Relaxed structures: amorphous Ga30Ge10Te44Se16

A learned potential made each cell by melting and quenching, and DFT then relaxed it at 0 K.

A cell of the glass, with its volume free (30 Ga, 10 Ge, 16 Se and 44 Te atoms), relaxed in r2SCAN+rVV10:
100
Lattice="14.6173 0 0 0 14.6173 0 0 0 14.6173" pbc="T T T"
Se 0.647 4.764 0.114
Ga 11.938 7.472 0.201
Ga 2.909 5.778 0.4
Ga 0.298 0.756 0.607
Te 10.129 9.385 0.638
Ga 0.983 9.085 0.676
Se 5.351 0.363 0.802
Ga 11.578 0.396 0.811
Ga 7.964 7.829 1.211
Te 13.084 2.526 1.296
Te 4.458 4.083 1.502
Se 5.981 9.178 1.485
Ga 3.476 13.809 1.603
Se 2.225 7.48 2.068
Te 8.072 12.687 2.087
Ga 0.4 5.839 2.31
Te 0.059 10.793 2.378
Se 1.521 0.199 2.561
Te 12.612 6.788 2.693
Te 11.589 13.701 3.027
Ge 6.582 10.778 3.123
Te 8.815 6.467 3.194
Te 7.702 2.357 3.353
Te 4.192 12.08 3.64
Ga 13.442 9.054 3.792
Ga 13.681 2.982 3.925
Se 1.034 4.276 3.957
Ge 7.702 14.465 4.009
Te 11.082 3.584 4.171
Ga 9.278 8.467 4.739
Ga 11.237 0.946 4.821
Te 3.885 1.514 4.812
Ge 5.877 3.489 4.938
Te 11.306 10.256 4.889
Ge 5.462 14.021 4.952
Ge 4.299 6.023 5.177
Se 7.49 10.1 5.218
Te 13.752 1.053 5.813
Se 14.355 7.876 5.822
Te 3.798 8.801 6.047
Se 6.547 6.477 6.113
Te 9.317 14.293 6.102
Te 0.622 11.868 6.313
Ga 11.398 4.784 6.529
Se 10.411 7.059 6.754
Ga 12.25 8.685 6.795
Ga 1.363 9.423 6.838
Te 6.152 13.171 7.245
Ga 4.097 2.299 7.347
Se 13.627 4.918 7.306
Te 3.097 4.774 7.5
Te 6.66 2.902 7.624
Ge 3.608 12.616 7.834
Ga 13.107 2.671 7.858
Se 10.62 2.93 8.005
Ga 5.67 5.371 8.025
Te 11.795 13.571 8.376
Te 8.382 10.59 8.48
Ga 13.938 11.994 8.509
Ga 4.188 8.74 8.65
Te 3.11 0.534 9.019
Ge 8.367 7.899 8.958
Te 12.709 9.704 9.216
Te 1.596 8.39 9.372
Ga 10.609 11.401 9.433
Se 14.254 1.73 9.805
Te 4.626 11.06 9.898
Te 5.786 7.134 9.993
Ge 10.968 4.339 10.085
Te 7.79 0.554 10.453
Se 8.45 4.725 10.55
Ga 5.1 0.697 10.751
Te 14.056 5.48 10.751
Ge 12.577 0.145 10.876
Ga 2.254 10.44 10.93
Te 0.511 12.391 10.992
Te 9.929 8.2 11.227
Te 11.075 2.219 11.796
Ga 7.564 2.856 11.838
Te 4.914 3.12 11.806
Ge 13.787 3.111 11.967
Te 10.789 12.152 11.983
Se 4.626 13.492 12.145
Ga 8.472 13.473 12.43
Ga 9.129 6.08 12.512
Ga 2.338 13.861 12.469
Te 3.049 6.811 12.618
Ga 0.423 6.401 12.912
Ga 9.268 10.145 12.874
Te 1.815 1.702 13.243
Te 7.044 11.411 13.157
Te 2.978 9.744 13.514
Se 13.898 8.45 13.655
Te 11.171 5.204 13.875
Te 13.282 13.744 13.945
Te 6.992 6.194 13.961
Ga 4.269 2.2 14.341
Te 8.067 3.144 14.375
Te 9.026 0.453 14.604
Te 2.04 12.312 14.562

A cell of the glass, with its volume free (30 Ga, 10 Ge, 16 Se and 44 Te atoms), relaxed in r2SCAN+rVV10:
100
Lattice="14.4798 0 0 0 14.4798 0 0 0 14.4798" pbc="T T T"
Se 12.873 3.407 0.386
Ge 11.543 10.836 0.424
Se 5.885 8.174 1.134
Te 0.037 11.265 1.071
Te 1.552 0.756 1.314
Ga 3.948 1.777 1.279
Te 8.062 3.525 1.321
Ga 1.94 9.568 1.251
Te 13.417 7.187 1.595
Ga 7.989 9.242 1.82
Ga 7.823 1.031 1.94
Se 3.946 4.106 1.967
Ge 11.397 8.8 1.971
Ge 11.217 1.927 2.365
Se 9.454 7.52 2.542
Te 11.345 12.736 2.452
Te 5.451 0.152 2.707
Te 3.659 11.195 2.653
Te 2.237 7.54 2.869
Ge 4.523 8.751 3.073
Te 7.795 11.444 3.396
Ga 13.518 11.396 3.482
Te 13.417 0.824 3.645
Te 11.146 4.287 3.911
Te 0.312 4.676 4.047
Te 9.225 0.672 4.158
Ga 2.821 3.874 4.165
Se 11.934 9.537 4.285
Te 6.888 4.63 4.36
Ge 10.272 11.433 4.474
Ga 9 3.187 4.888
Ge 5.488 1.669 5.018
Te 6.127 8.214 5.042
Ga 13.11 2.915 5.117
Ge 2.396 10.374 5.061
Te 2.755 1.445 5.209
Te 0.491 12.292 5.409
Ga 6.452 10.704 5.677
Te 3.708 5.682 5.857
Ga 1.15 5.853 6.274
Se 4.235 11.729 6.26
Te 9.543 7.334 6.399
Se 6.238 14.302 6.65
Se 0.102 7.928 6.682
Ga 6.738 4.513 6.978
Ga 10.104 11.873 6.985
Se 8.908 3.288 7.321
Te 10.437 0.001 7.611
Ga 2.882 2.353 7.712
Te 13.142 2.575 7.695
Ga 8.005 1.06 7.777
Te 7.831 11.063 7.819
Se 12.044 10.627 7.932
Te 7.344 6.977 8.025
Te 0.898 4.079 8.294
Ga 10.85 8.532 8.351
Ge 5.071 3.356 8.457
Se 3.811 8.318 8.504
Ga 3.925 10.728 8.535
Ga 1.439 8.515 8.57
Ga 4.946 14.082 8.89
Te 2.472 0.237 9.081
Te 1.308 11.081 9.123
Te 12.336 6.444 9.248
Te 6.531 1.551 9.939
Se 5.229 12.019 10.047
Te 13.306 13.584 9.956
Te 8.263 5.279 10.145
Ga 10.893 0.126 10.307
Te 4.074 5.106 10.279
Se 9.777 9.002 10.41
Ga 11.858 11.312 10.358
Ge 14.329 7.703 10.498
Ga 10.36 6.785 11.032
Te 9.506 12.465 10.991
Te 10.594 2.524 11.24
Te 6.391 8.924 11.444
Ga 6.23 6.397 11.478
Ga 1.413 10.744 11.794
Se 0.291 2.021 11.972
Te 13.34 9.726 12.021
Te 0.036 5.581 12.126
Ga 14.381 14.08 12.353
Ga 4.177 4.093 12.772
Te 2.163 12.971 12.824
Ga 12.425 1.914 12.941
Te 4.823 1.608 13.275
Ge 7.434 2.929 13.285
Te 2.662 8.802 13.264
Te 10.179 6.069 13.467
Ga 8.12 12.336 13.504
Se 6.074 5.347 13.61
Ga 5.186 9.612 13.601
Se 12.55 14.184 13.87
Ga 12.662 5.779 14.034
Te 9.089 9.976 14.03
Te 5.606 12.131 14.041
Te 8.896 0.216 14.205
Ga 0.701 2.663 14.298
Te 2.123 4.946 14.36

A cell of the glass, with its volume free (30 Ga, 10 Ge, 16 Se and 44 Te atoms), relaxed in r2SCAN+rVV10:
100
Lattice="14.5618 0 0 0 14.5618 0 0 0 14.5618" pbc="T T T"
Ga 13.326 8.046 0.342
Te 12.393 12.708 0.389
Ga 9.882 9.016 0.493
Ga 6.437 5.565 0.869
Ga 4.121 13.195 0.905
Te 8.388 11.218 1.142
Te 2.146 0.353 1.161
Se 7.459 3.459 1.231
Ge 5.371 2.321 1.343
Se 0.937 8.386 1.285
Ga 1.268 10.724 1.337
Se 9.755 0.748 1.405
Te 1.999 4.61 1.464
Se 13.306 1.975 1.943
Ga 10.445 13.013 1.928
Te 6.319 14.381 1.928
Ga 12.007 5.884 2.333
Te 3.859 10.961 2.326
Te 11.608 8.541 2.391
Ga 11.151 2.201 2.798
Se 10.136 4.41 2.801
Se 5.255 6.749 2.767
Ga 0.11 3.584 2.993
Te 0.083 12.056 3.299
Ga 3.611 5.034 3.476
Ga 2.699 1.164 3.59
Ga 8.381 10.648 3.83
Te 4.804 2.768 3.948
Te 13.985 5.817 4.137
Se 8.808 8.323 4.134
Se 10.589 11.789 4.075
Ga 2.449 11.952 4.315
Ga 5.707 13.879 4.38
Ga 6.814 7.175 4.575
Se 0.765 2.034 4.824
Te 8.285 4.651 5.109
Se 3.408 14.027 5.192
Te 11.037 1.274 5.342
Te 6.398 11.515 5.323
Te 13.422 9.127 5.414
Ge 12.476 4.269 5.8
Te 2.77 5.793 5.926
Ga 11.123 13.24 5.997
Se 6.69 0.732 6.113
Ga 8.698 2.157 6.13
Se 2.763 10.555 6.307
Ga 1.583 3.477 6.587
Te 10.941 6.171 6.829
Te 5.629 7.799 6.836
Ga 0.414 10.579 6.777
Te 13.612 13.017 7.02
Ga 7.243 13.225 7.274
Ge 12.888 7.699 7.511
Se 14.145 4.08 7.806
Ga 4.425 4.649 7.807
Te 7.058 5.063 7.75
Te 3.504 2.223 7.897
Te 7.746 9.181 8.051
Te 9.636 12.685 8.117
Te 8.352 2.636 8.671
Ge 2.817 11.813 8.819
Ge 0.009 6.33 8.853
Te 11.367 9.379 8.938
Te 12.043 1.54 9.062
Ga 13.036 11.495 9.142
Te 0.626 10.068 9.387
Te 5.862 13.128 9.421
Ge 10.738 4.065 9.635
Se 4.276 5.906 9.848
Ga 6.445 10.634 9.894
Te 4.009 9.62 10.186
Ga 10.507 14.332 10.197
Te 1.53 14.296 10.426
Ga 2.849 1.989 10.525
Ga 1.966 5.961 10.51
Te 9.055 6.527 10.627
Te 13 5.754 10.92
Ga 13.666 0.541 10.993
Ga 11.354 7.763 11.142
Te 12.359 12.725 11.266
Ge 6.058 4.399 11.417
Te 1.264 3.697 11.617
Te 5.203 1.847 11.675
Se 7.867 10.258 11.885
Te 9.311 4.043 12.016
Ge 6.777 7.857 12.212
Te 9.06 0.29 12.267
Te 1.227 7.577 12.43
Ge 2.865 9.584 12.637
Te 13.158 1.839 13.143
Te 11.736 9.454 13.142
Se 5.122 13.036 13.274
Te 1.424 11.632 13.415
Te 4.591 5.387 13.594
Ga 6.343 11.091 13.618
Ga 11.204 0.29 13.869
Ge 3.43 2.788 14.133
Te 4.934 8.98 14.212
Te 8.398 6.979 14.288
Te 12.893 5.509 14.507

A cell of the glass, with its volume free (30 Ga, 10 Ge, 16 Se and 44 Te atoms), relaxed in r2SCAN+rVV10:
100
Lattice="14.5747 0 0 0 14.5747 0 0 0 14.5747" pbc="T T T"
Ge 1.467 8.439 0.077
Te 9.653 2.034 0.429
Se 2.968 14.134 0.514
Ge 11.596 8.81 0.709
Ga 7.128 1.673 0.81
Ga 7.813 7.905 0.828
Ga 5.248 5.208 0.866
Ge 10.401 11.161 1.066
Te 2.903 3.856 1.182
Te 14.572 11.701 1.234
Ga 12.827 13.849 1.267
Te 5.49 7.521 1.888
Te 6.874 13.956 1.88
Te 9.674 6.231 1.983
Te 8.223 10.188 2.224
Se 6.365 3.495 2.26
Ga 4.417 13.454 2.416
Te 14.377 1.181 2.458
Te 1.877 7.855 2.55
Se 13.569 5.114 2.782
Te 10.936 13.054 2.794
Ga 1.52 5.284 3.03
Ga 8.364 4.423 3.345
Te 4.226 11.021 3.275
Te 12.223 9.103 3.376
Ga 9.654 8.374 3.634
Ga 12.858 2.993 3.834
Se 3.321 0.597 3.904
Te 10.239 2.465 3.962
Ga 13.151 6.836 4.489
Ge 1.013 14.529 4.531
Te 0.62 11.979 4.7
Te 7.674 12.514 5.249
Se 7.92 4.971 5.581
Se 0.646 7.564 5.594
Ga 5.205 11.517 5.596
Te 1.913 4.989 5.7
Te 5.348 5.099 5.759
Te 8.284 8.195 5.875
Te 6.67 1.645 6.145
Se 11.39 6.384 6.054
Ga 4.287 0.706 6.18
Te 13.31 3.006 6.438
Ga 10.751 2.325 6.579
Ga 8.772 10.614 6.63
Ga 0.534 1.077 6.697
Te 5.286 8.974 6.666
Te 11.449 10.792 6.787
Te 10.334 14.373 7.146
Ga 1.402 12.214 7.155
Te 2.666 2.488 7.267
Ge 11.958 8.238 7.483
Te 4.039 12.927 7.511
Ge 7.546 14.105 7.49
Ga 14.311 7.794 7.833
Te 9.727 3.985 8.361
Ga 5.421 5.196 8.393
Te 14.492 13.893 8.445
Ge 3.353 8.568 8.527
Te 1.112 9.927 8.739
Te 3.037 6.028 9.129
Ga 6.491 9.091 9.131
Te 7.956 11.243 9.198
Te 7.454 6.667 9.311
Ga 10.56 10.669 9.344
Te 14.081 5.75 9.51
Ga 10.92 0.205 9.682
Se 5.938 3.044 9.695
Te 10.89 8.152 9.855
Te 12.678 1.993 10.288
Ga 8.331 2.856 10.324
Se 11.818 12.509 10.339
Ge 11.437 4.42 10.513
Se 4.549 9.015 10.661
Se 8.847 0.502 10.956
Te 2.248 0.513 11.408
Te 2.491 3.477 11.385
Te 1.516 12.289 11.61
Ga 14.058 7.032 11.79
Te 13.659 9.597 11.838
Ga 5.033 3.541 11.908
Ga 3.807 10.999 11.878
Ga 7.685 6.172 11.953
Se 9.046 4.208 12.173
Te 5.756 12.528 12.35
Se 1.783 6.83 12.849
Ge 11.935 12.025 12.791
Te 8.449 8.418 12.938
Se 5.469 5.651 12.976
Ga 4.246 14.518 12.996
Ga 10.005 0.267 13.234
Se 5.943 1.687 13.181
Te 12.7 0.092 13.337
Te 9.264 12.268 13.443
Ga 1.495 4.504 13.62
Te 12.389 6.154 13.591
Te 13.611 3.684 13.855
Se 3.335 10.056 14.23
Ga 1.977 12.124 14.209
Ge 13.826 9.538 14.431

A cell of the glass, with its volume free (30 Ga, 10 Ge, 16 Se and 44 Te atoms), relaxed in r2SCAN+rVV10:
100
Lattice="14.6122 0 0 0 14.6122 0 0 0 14.6122" pbc="T T T"
Te 14.048 6.574 0.162
Ga 0.944 2.108 0.323
Te 12.914 2.344 0.325
Te 1.8 14.279 0.36
Te 10.264 5.047 0.488
Se 6.094 4.999 0.642
Te 12.167 13.029 0.846
Te 5.959 0.913 1.175
Ga 8.576 0.143 1.445
Te 7.87 12.059 1.36
Ga 12.613 4.758 1.514
Ge 13.524 9.031 1.478
Te 2.152 3.773 1.879
Se 0.959 10.064 2.012
Ga 6.768 6.745 2.096
Te 9.209 7.938 2.215
Te 5.353 8.962 2.234
Ga 12.454 0.629 2.349
Ga 5.791 13.24 2.496
Ga 7.729 9.993 2.999
Te 9.172 3.425 3.235
Te 3.65 12.079 3.284
Te 9.994 0.753 3.614
Ga 0.475 3.153 3.752
Se 13.264 4.85 3.825
Te 2.459 6.989 3.826
Te 12.409 8.548 3.78
Te 14.363 0.69 4.056
Se 6.616 5.892 4.423
Ga 8.537 7.424 4.816
Ga 11.048 4.235 4.861
Te 10.913 12.327 4.897
Te 5.519 1.913 4.964
Te 6.701 14.022 5.059
Ge 4.986 7.739 5.171
Te 2.021 9.355 5.211
Se 2.204 3.518 5.559
Te 7.689 9.806 5.594
Ga 4.406 12.752 5.665
Ge 14.158 8.716 5.756
Ge 13.319 13.004 6.006
Ga 2.06 5.871 6.219
Te 10.466 6.403 6.223
Te 11.531 2.261 6.453
Te 2.239 14.243 6.584
Te 14.329 6.52 7.113
Ge 13.594 10.731 7.116
Ga 10.452 12.036 7.421
Ga 2.139 2.123 7.525
Ga 5.886 2.173 7.515
Te 4.277 6.449 7.52
Te 4.637 11.156 7.808
Ga 9.821 3.026 8.194
Ge 2.879 8.877 8.166
Se 7.487 3.905 8.303
Te 11.397 9.701 8.28
Te 12.095 13.908 8.341
Se 6.167 0.079 8.599
Se 8.289 12.054 8.565
Ga 2.571 12.614 8.612
Se 3.94 3.018 8.857
Te 14.589 2.448 8.988
Te 7.724 7.843 8.964
Te 0.686 10.844 9.129
Te 11.197 5.209 9.211
Ga 4.656 1.029 10.145
Ge 9.522 10.309 10.24
Te 9.718 1.447 10.367
Se 1.028 6.634 10.413
Ge 12.966 12.471 10.513
Ge 8.545 13.56 10.457
Ga 9.384 6.649 10.583
Ga 7.653 3.112 10.655
Se 3.89 9.242 10.682
Ga 5.912 7.963 10.784
Ga 0.328 4.432 10.932
Te 2.856 13.892 10.946
Ga 0.87 1.009 11.044
Se 4.944 5.723 11.3
Te 12.362 4.151 11.646
Ga 2.966 7.172 11.658
Te 10.509 12.368 11.799
Se 13.478 0.013 11.941
Se 5.782 2.257 11.966
Te 6.474 12.843 11.954
Se 8.465 4.924 12.084
Te 10.816 8.248 12.09
Te 1.851 2.974 12.52
Te 14.382 10.774 12.906
Se 6.989 8.409 13.03
Ga 6.493 5.991 13.175
Ga 6.907 0.444 13.295
Ga 11.801 6.223 13.366
Te 9.4 0.977 13.775
Ga 14.278 13.318 13.898
Te 4.037 11.552 14.004
Te 2.874 7.592 14.224
Ga 5.011 9.173 14.236
Ga 1.862 10.106 14.419
Ge 12.132 10.372 14.404

A cell of the glass, with its volume free (30 Ga, 10 Ge, 16 Se and 44 Te atoms), relaxed in r2SCAN+rVV10:
100
Lattice="14.619 0 0 0 14.619 0 0 0 14.619" pbc="T T T"
Te 10.039 11.214 0.205
Se 2.997 14.472 0.428
Ge 8.854 0.865 0.507
Ga 1.305 4.324 0.465
Ge 0.382 11.602 0.518
Te 4.98 10.842 0.776
Te 5.123 2.662 1.094
Te 12.44 7.791 1.05
Ga 0.484 7.961 1.136
Ga 7.675 2.877 1.351
Te 13.64 13.626 1.422
Ga 11.396 12.496 1.982
Ge 7.208 12.646 2.032
Te 1 2.248 2.087
Se 1.314 5.96 2.292
Te 11.791 4.473 2.532
Te 0.675 10.064 2.741
Te 9.537 14.239 2.739
Ga 5.341 9.894 3.143
Ga 14.308 4.299 3.185
Ga 12.872 9.154 3.351
Te 5.243 14.282 3.365
Te 9.242 7.254 3.732
Se 5.328 7.492 3.804
Te 8.151 3.221 3.934
Se 11.277 10.933 3.949
Te 7.621 10.875 4.116
Ga 10.788 2.694 4.291
Ga 2.205 2.712 4.44
Te 12.477 0.758 4.502
Se 4.442 3.773 4.518
Ga 6.049 1.76 4.718
Ga 11.375 6.115 4.709
Te 3.598 10.844 4.987
Se 13.229 7.58 5.079
Ga 5.766 12.446 5.185
Ga 7.281 7.233 5.342
Se 2.213 0.614 5.489
Se 0.483 4.191 5.483
Ga 4.459 8.524 5.87
Ga 11.985 11.862 6.109
Te 14.562 12.224 6.102
Ga 13.405 2.532 6.168
Se 2.862 6.827 6.426
Te 11.207 4.136 6.495
Ga 4.397 4.872 6.754
Se 6.849 5.373 6.983
Te 6.004 1.261 7.337
Te 6.654 9.148 7.277
Ga 3.3 1.335 7.487
Te 10.441 9.856 7.497
Te 10.345 13.417 7.487
Te 6.405 13.158 7.578
Te 10.343 7.166 8.098
Ga 0.269 13.955 8.215
Ge 0.146 10.587 8.318
Te 13.827 1.656 8.534
Ga 7.751 7.111 8.614
Ga 2.183 7.815 8.567
Te 2.759 10.423 8.559
Te 3.218 3.645 8.65
Te 14.223 8.033 8.743
Se 2.665 13.958 8.722
Ga 9.796 11.497 9.413
Te 14.581 4.872 9.942
Ge 11.554 14.393 9.86
Te 8.753 0.823 10.026
Te 14.002 12.329 10.098
Te 10.832 4.248 10.429
Te 7.352 11.143 10.513
Te 3.627 7.425 10.712
Se 7.5 6.901 11.032
Ga 2.638 14.369 11.18
Ge 1.947 9.797 11.273
Te 4.757 1.19 11.368
Se 10.745 12.431 11.462
Te 10.951 8.693 11.575
Ga 8.487 13.355 11.634
Ga 9.845 6.239 11.773
Ge 9.491 2.572 11.886
Ga 0.689 3.211 11.89
Ge 13.943 6.518 11.931
Ga 8.323 9.084 12.031
Te 0.377 0.647 12.141
Te 3.472 11.919 12.069
Ge 1.821 6.523 12.42
Se 7.355 3.328 12.525
Te 2.983 4.199 13.054
Se 14.02 10.551 13.239
Te 10.949 1.254 13.639
Te 13.658 4.348 13.691
Ga 4.899 0.768 13.913
Ga 11.891 9.678 13.889
Te 7.168 13.775 13.904
Se 10.068 5.617 14.056
Te 2.517 8.33 14.195
Ge 7.952 4.719 14.442
Te 6.069 6.555 14.506
Te 7.864 8.65 14.582
Ga 2.773 12.176 14.613
